Relaxed surfaces of YInS3 (Pnma)

Miller indices refer to the conventional cell with roughly a = 7.1 Å, b = 9.6 Å, c = 6.4 Å. A slab's termination, or an adsorbate's site, needn't be the most stable one. Unless it was free, the lattice is the bulk crystal's, which may come from another functional.

A (111) slab (24 In, 72 S and 24 Y atoms), relaxed in r2SCAN with the first 44 atoms held:
120
Lattice="11.6414 0 0 4.4273 17.7557 0 0 0 28.1421" pbc="T T F"
In 12.052 2.09 11.931
In 10.248 6.529 11.931
In 8.445 10.968 11.931
In 6.641 15.406 11.931
S 6.18 3.923 12.242
S 8.495 8.346 12.22
S 14.214 12.801 12.242
S 4.888 17.224 12.22
S 2.978 2.086 12.576
S 11.013 10.964 12.576
S 3.189 5.861 13.149
S 11.224 14.739 13.149
Y 6.591 6.628 13.255
Y 14.626 15.506 13.255
Y 8.084 2.471 13.625
Y 4.477 11.348 13.625
S 9.01 5.073 13.75
S 5.403 13.951 13.75
S 11.697 7.537 13.904
S 8.09 16.415 13.904
In 4.427 3.722 14.071
In 2.624 8.161 14.071
In 12.462 12.6 14.071
In 10.658 17.039 14.071
S 5.192 8.784 14.238
S 13.226 17.662 14.238
S 11.486 2.37 14.392
S 7.879 11.248 14.392
Y 12.412 4.973 14.517
Y 8.805 13.851 14.517
Y 2.263 0.816 14.887
Y 10.298 9.694 14.887
S 5.665 1.583 14.993
S 13.7 10.46 14.993
S 5.876 5.358 15.566
S 13.911 14.236 15.566
S 2.675 3.52 15.9
S 8.394 7.976 15.922
S 10.709 12.398 15.9
S 4.787 16.853 15.922
In 10.248 0.915 16.211
In 8.445 5.354 16.211
In 6.641 9.793 16.211
In 4.837 14.232 16.211
In 10.192 11.873 7.132
S 7.868 13.43 7.102
S 6.269 9.455 7.869
S 10.759 16.128 8.084
S 9.621 0.966 8.151
In 8.402 15.352 8.43
S 5.971 2.325 8.48
S 2.353 8.29 8.463
S 11.719 5.925 8.639
S 3.505 11.524 8.707
Y 6.455 11.992 8.924
S 7.062 17.262 9.028
In 7.433 0.494 9.234
Y 10.286 3.456 9.343
S 3.552 4.375 9.384
S 8.32 5.383 9.36
S 11.967 12.832 9.35
S 0.979 2.045 9.48
Y 7.888 8.125 9.534
In 4.417 9.172 9.503
S 9.015 10.657 9.489
Y 4.303 17.262 9.522
S 10.921 7.557 9.665
S 5.137 14.558 9.719
In 5.99 4.571 9.758
Y 12.78 10.261 9.913
In 14.41 13.595 9.852
Y 3.845 1.723 10.025
Y 2.266 6.431 10.448
Y 11.088 15.092 10.514
S 13.677 15.98 10.628
S 5.572 7.138 10.677
S 8.444 14.007 10.904
S 6.02 0.014 11.353
S 9.443 2.091 11.404
S 5.95 11.044 11.374
S 11.953 4.731 11.692
S 2.716 9.097 11.671
S 2.595 7.192 16.53
S 10.835 16.229 16.61
S 4.969 11.643 16.65
S 11.014 5.323 16.845
S 7.491 14.105 16.802
S 8.507 2.628 16.916
S 3.271 0.183 17.419
Y 3.102 9.679 17.428
S 11.134 9.226 17.535
Y 5.761 1.149 17.651
Y 4.759 5.971 17.973
Y 12.911 14.799 17.99
S 5.615 8.595 18.213
In 10.683 11.691 18.349
In 2.486 3.224 18.436
In 9.013 15.6 18.352
In 12.353 7.082 18.511
S 13.34 12.045 18.517
S 14.144 17.263 18.488
S 12.007 2.003 18.636
S 7.597 5.654 18.602
Y 8.713 8.174 18.616
S 4.163 14.52 18.604
Y 5.401 17.018 18.612
S 8.268 10.909 18.679
S 4.926 3.354 18.833
Y 9.91 4.237 19.133
Y 6.364 13.018 19.169
S 10.712 13.978 19.403
S 2.427 5.496 19.453
S 2.497 8.841 19.928
S 10.618 17.654 19.945
In 8.347 0.928 19.999
S 7.175 15.476 20.048
S 10.461 6.735 20.116
In 3.068 11.127 20.391
S 9.148 2.771 21.164
S 5.041 12.022 21.244
